Relaxed point defects in ScMn4N5 (Immm)

Each is one defect in a periodic cell, named by the atoms that it adds and removes. Nearby atoms may have rearranged, and its site needn't be the most stable one. Unless it was free, the lattice is the bulk crystal's, which may come from another functional.

One N vacancy (Mn40N49Sc10, net moment 0.6 μB), relaxed in PBEsol:
99
Lattice="-1.4909 -6.3399 -7.2743 5.8507 -8.4532 0.0228 -4.3598 -6.3399 7.2515" pbc="T T T"
Sc -1.486 -6.341 -7.269
Mn -0.049 -8.455 -5.757
N 2.885 -14.794 -5.686
Mn 2.876 -12.683 -5.74
N -0.03 -10.557 -5.682
Mn 1.48 -14.805 -4.348
N 1.441 -12.693 -4.326
N 4.378 -12.736 -4.3
Mn -1.466 -10.533 -4.339
Mn 1.453 -10.542 -4.315
N -1.47 -8.401 -4.322
N 1.42 -8.411 -4.313
Mn -1.493 -6.339 -4.35
N 0.001 -14.786 -2.939
N 2.95 -14.792 -2.901
Mn -0.03 -12.681 -2.94
Mn 2.895 -12.691 -2.926
N -2.92 -10.561 -2.944
N -0.004 -10.584 -2.93
N 2.925 -10.57 -2.919
Mn -0.028 -8.524 -2.933
Mn -2.949 -8.434 -2.948
Mn 2.916 -8.444 -2.938
Mn -0.023 -4.157 -2.932
N 1.466 -16.907 -1.578
N -1.464 -12.688 -1.592
N 1.466 -12.687 -1.577
N -1.449 -8.403 -1.599
N 1.448 -8.407 -1.598
N 4.39 -8.446 -1.565
N -1.447 -4.277 -1.6
N 1.451 -4.274 -1.594
Mn -1.431 -14.795 -1.531
Mn 1.5 -14.802 -1.497
Mn -4.36 -10.558 -1.537
Mn -1.434 -10.556 -1.524
Mn 1.483 -10.558 -1.504
Mn 4.419 -10.574 -1.5
Mn -1.436 -6.339 -1.502
Mn 1.496 -6.338 -1.483
N 0.011 -6.34 -0.065
N 0.002 -19.02 0.005
Sc -0.001 -16.905 0.009
N -2.933 -14.794 -0.004
N 0.002 -14.793 -0.001
N 2.917 -14.793 0.015
Sc -2.93 -12.681 -0.009
Sc 0 -12.68 -0.004
Sc 2.931 -12.676 0.008
N -2.93 -10.567 -0.005
N -0.001 -10.562 0
N 2.921 -10.567 0.011
Sc -2.919 -8.455 -0.013
Sc 2.92 -8.455 -0.002
Sc 0 -8.443 -0.002
N 2.943 -6.339 0.027
Sc 0.002 -4.238 -0.004
Sc 2.922 -4.227 0.01
N 0.004 -2.118 -0.002
Mn -1.504 -14.78 1.52
Mn 1.443 -14.793 1.517
Mn -4.408 -10.567 1.495
Mn -1.502 -10.579 1.51
Mn 1.445 -10.564 1.513
Mn 4.373 -10.567 1.533
Mn -1.498 -6.338 1.512
Mn 1.45 -6.343 1.525
N -1.465 -16.911 1.586
N 1.461 -16.917 1.596
N -4.39 -12.681 1.607
N -1.463 -12.679 1.579
N 1.456 -12.674 1.596
N -1.466 -8.45 1.579
N 1.462 -8.455 1.591
N -1.461 -4.223 1.581
Mn 0.018 -16.948 2.943
N 0.003 -14.781 2.919
Mn -2.913 -12.68 2.927
Mn 0.01 -12.642 2.931
N -2.937 -10.61 2.938
N 0.004 -10.565 2.929
N 2.931 -10.561 2.945
Mn -2.906 -8.476 2.931
Mn 0.022 -8.487 2.94
N -2.927 -6.329 2.924
N -0.002 -6.346 2.927
Mn 2.948 -12.672 2.956
Mn 1.458 -14.797 4.34
N -1.462 -12.679 4.337
N 1.486 -12.684 4.341
Mn -1.452 -10.579 4.32
Mn 1.466 -10.562 4.342
N -1.442 -8.461 4.329
N -4.365 -8.439 4.319
Mn -1.462 -6.344 4.323
N 0.03 -10.568 5.685
Mn -2.878 -8.464 5.749
N -2.895 -6.333 5.672
Mn 0.046 -12.681 5.77
